Relaxed point defects in TiNb15Si4Ge12Co16 (I-43m)

Each is one defect in a periodic cell, named by the atoms that it adds and removes. Nearby atoms may have rearranged, and its site needn't be the most stable one. Unless it was free, the lattice is the bulk crystal's, which may come from another functional.

One Ti vacancy (Co16Ge12Nb15Si4, net moment 1 μB), relaxed in r2SCAN:
47
Lattice="5.6494 5.6494 -5.6494 5.6494 5.6494 5.6494 5.6494 -5.6494 5.6494" pbc="T T T"
Co 4.273 4.273 -4.273
Si 2.863 2.863 -2.863
Nb 5.688 2.837 -2.837
Ge 5.649 5.649 -2.814
Co 4.231 1.448 -1.448
Co 7.097 4.202 -1.418
Ge 2.836 0 0
Nb 5.649 0 0
Ge 8.463 0 0
Nb 2.812 2.812 -0.038
Ge 5.649 2.825 0
Nb 8.487 2.812 0.038
Nb 5.649 5.649 0
Ge 8.474 5.649 0
Nb 8.487 8.487 -0.038
Co 4.231 -1.448 1.448
Co 1.376 1.376 1.376
Co 7.068 1.448 1.448
Co 4.202 4.202 1.418
Co 9.851 4.231 1.448
Co 7.097 7.097 1.418
Nb 5.688 -2.837 2.837
Nb 2.812 -0.038 2.812
Ge 5.649 0 2.825
Nb 8.487 0.038 2.812
Si 2.787 2.787 2.787
Nb 5.611 2.837 2.837
Nb 11.261 2.812 2.812
Ge 5.649 5.649 2.814
Ge 11.299 5.649 2.825
Nb 8.461 5.688 2.837
Si 2.863 -2.863 2.863
Si 8.436 2.863 2.863
Co 7.097 -1.418 4.202
Co 4.202 1.418 4.202
Co 9.851 1.448 4.231
Co 12.717 4.202 4.202
Co 4.273 -4.273 4.273
Co 7.026 4.273 4.273
Ge 5.649 -2.814 5.649
Nb 5.649 0 5.649
Ge 8.474 0 5.649
Ge 5.649 2.814 5.649
Ge 11.299 2.825 5.649
Nb 8.461 2.837 5.688
Co 7.097 1.418 7.097
Nb 8.487 -0.038 8.487

One Nb vacancy (Co16Ge12Nb14Si4Ti), relaxed in r2SCAN:
47
Lattice="5.6494 5.6494 -5.6494 5.6494 5.6494 5.6494 5.6494 -5.6494 5.6494" pbc="T T T"
Co 4.224 4.183 -4.183
Si 2.872 2.776 -2.776
Nb 5.698 2.813 -2.813
Ge 5.649 5.649 -2.848
Co 7.103 4.233 -1.455
Co 9.845 7.105 -1.416
Co 4.291 1.349 -1.349
Nb 8.465 2.809 -0.052
Ti 0 0 0
Ge 2.76 0 0
Ge 8.539 0 0
Ge 5.649 2.849 0
Nb 5.649 5.649 0
Ge 8.474 5.649 0
Nb 2.833 2.809 0.052
Co 4.291 -1.349 1.349
Co 7.008 1.349 1.349
Co 9.845 4.194 1.416
Co 12.724 1.466 1.466
Co 7.103 7.065 1.455
Si 2.872 -2.776 2.776
Nb 5.698 -2.813 2.813
Nb 8.465 -0.052 2.809
Ge 5.649 0 2.849
Nb 2.833 0.052 2.809
Nb 5.601 2.813 2.813
Si 8.427 2.776 2.776
Nb 11.251 2.836 2.836
Ge 5.649 5.649 2.848
Nb 8.483 5.597 2.84
Ge 11.299 5.649 2.8
Nb 14.115 5.701 2.84
Si 14.076 2.873 2.873
Co 4.224 -4.183 4.183
Co 7.103 -1.455 4.233
Co 9.845 1.416 4.194
Co 7.075 4.183 4.183
Co 12.658 4.3 4.3
Ge 5.649 -2.848 5.649
Nb 5.649 0 5.649
Ge 8.474 0 5.649
Ge 5.649 2.848 5.649
Nb 8.483 2.84 5.597
Ge 11.299 2.8 5.649
Nb 14.115 2.84 5.701
Co 9.845 -1.416 7.105
Co 7.103 1.455 7.065

One Co vacancy (Co15Ge12Nb15Si4Ti), relaxed in r2SCAN:
47
Lattice="5.6494 5.6494 -5.6494 5.6494 5.6494 5.6494 5.6494 -5.6494 5.6494" pbc="T T T"
Co 4.221 4.221 -4.212
Si 2.824 2.824 -2.784
Ge 5.631 5.631 -2.825
Co 4.209 1.432 -1.404
Co 7.082 4.245 -1.44
Nb 5.669 0.005 0.005
Ge 5.626 2.83 -0.001
Nb 8.465 2.825 -0.002
Ge 8.479 5.649 -0.024
Nb 5.654 5.654 0.019
Nb 8.477 8.477 0.03
Ti 0.068 0.068 0.068
Nb 2.729 2.729 0.116
Co 4.209 -1.404 1.432
Co 7.08 1.425 1.425
Co 4.211 4.211 1.425
Co 9.894 4.209 1.432
Co 7.074 7.074 1.431
Nb 2.729 0.116 2.729
Nb 11.415 2.729 2.729
Si 2.824 -2.784 2.824
Ge 5.626 -0.001 2.83
Nb 8.465 -0.002 2.825
Nb 5.68 2.827 2.827
Si 8.515 2.824 2.824
Nb 8.475 5.648 2.816
Ge 11.298 5.626 2.83
Nb 11.297 8.465 2.825
Si 2.879 2.879 2.879
Ge 5.648 5.648 2.871
Co 4.221 -4.212 4.221
Co 7.082 -1.44 4.245
Co 4.211 1.425 4.211
Co 9.894 1.432 4.209
Co 7.087 4.221 4.221
Co 12.724 4.211 4.211
Ge 5.631 -2.825 5.631
Ge 8.479 -0.024 5.649
Nb 8.475 2.816 5.648
Ge 11.298 2.83 5.626
Ge 5.648 2.871 5.648
Ge 8.473 5.631 5.631
Ge 14.17 5.648 5.648
Nb 5.654 0.019 5.654
Co 7.074 1.431 7.074
Nb 8.477 0.03 8.477
Nb 11.297 2.825 8.465

One Ge vacancy (Co16Ge11Nb15Si4Ti, net moment 1.3 μB), relaxed in r2SCAN:
47
Lattice="5.6494 5.6494 -5.6494 5.6494 5.6494 5.6494 5.6494 -5.6494 5.6494" pbc="T T T"
Co 4.223 4.218 -4.209
Ge 5.653 5.652 -2.867
Nb 5.652 2.834 -2.8
Nb 8.485 5.652 -2.791
Co 7.077 4.231 -1.415
Nb 5.657 0.008 0.008
Ge 8.524 0.012 0.013
Ge 5.65 2.827 0.042
Nb 8.48 2.833 -0.017
Nb 5.662 5.655 -0.011
Ge 8.487 5.661 0.046
Ge 11.273 8.476 0.042
Co 1.469 1.404 1.404
Co 9.873 4.226 1.45
Co 7.077 1.454 1.454
Co 4.252 4.23 1.453
Co 7.08 7.071 1.451
Nb 5.652 -2.8 2.834
Ge 5.65 0.042 2.827
Nb 8.48 -0.017 2.833
Si 2.887 2.83 2.83
Si 8.547 2.778 2.778
Nb 11.345 2.823 2.823
Ge 11.271 5.656 2.829
Nb 14.113 5.658 2.837
Si 8.472 8.447 2.828
Nb 5.787 2.947 2.947
Nb 8.366 5.543 2.953
Co 4.223 -4.209 4.218
Co 7.077 -1.415 4.231
Co 9.873 1.449 4.226
Co 4.252 1.453 4.231
Co 12.731 4.231 4.231
Co 9.831 7.052 4.236
Nb 8.366 2.953 5.543
Ti 5.753 5.573 5.573
Co 8.466 5.635 5.635
Ge 5.653 -2.867 5.652
Nb 8.485 -2.791 5.652
Nb 5.662 -0.011 5.655
Ge 8.487 0.046 5.661
Ge 11.271 2.829 5.656
Nb 14.113 2.837 5.658
Co 7.08 1.451 7.071
Co 9.831 4.236 7.052
Si 8.472 2.827 8.447
Ge 11.273 0.042 8.476

One Si vacancy (Co16Ge12Nb15Si3Ti, net moment 1.4 μB), relaxed in r2SCAN:
47
Lattice="5.6494 5.6494 -5.6494 5.6494 5.6494 5.6494 5.6494 -5.6494 5.6494" pbc="T T T"
Co 4.228 4.228 -4.208
Si 2.83 2.83 -2.785
Ge 5.63 5.631 -2.812
Co 4.215 1.435 -1.406
Co 7.084 4.243 -1.434
Nb 5.672 0.009 0.01
Ge 8.53 -0.001 0
Ge 5.628 2.83 -0.001
Nb 8.467 2.826 0.005
Ge 8.479 5.649 -0.02
Nb 5.658 5.659 0.024
Nb 8.48 8.481 0.038
Ti 0.089 0.089 0.09
Nb 2.732 2.733 0.104
Co 4.215 -1.406 1.435
Co 7.084 1.43 1.43
Co 4.214 4.214 1.418
Co 9.892 4.215 1.435
Co 7.079 7.08 1.436
Nb 2.732 0.103 2.733
Nb 11.402 2.733 2.733
Si 2.83 -2.785 2.831
Ge 5.628 -0.001 2.831
Nb 8.467 0.005 2.826
Co 2.814 2.815 2.815
Nb 5.687 2.832 2.832
Si 8.513 2.83 2.831
Ge 11.297 5.629 2.831
Nb 8.475 5.655 2.818
Nb 11.303 8.467 2.826
Ge 5.648 5.649 2.882
Co 4.228 -4.209 4.229
Co 7.084 -1.434 4.243
Co 4.214 1.417 4.215
Co 9.892 1.435 4.216
Co 7.09 4.228 4.229
Co 12.716 4.214 4.215
Ge 5.63 -2.812 5.631
Ge 8.479 -0.02 5.649
Ge 11.297 2.83 5.629
Ge 5.648 2.881 5.649
Ge 8.486 5.631 5.631
Nb 5.658 0.023 5.659
Nb 8.475 2.818 5.655
Co 7.079 1.435 7.08
Nb 8.48 0.038 8.481
Nb 11.303 2.826 8.467
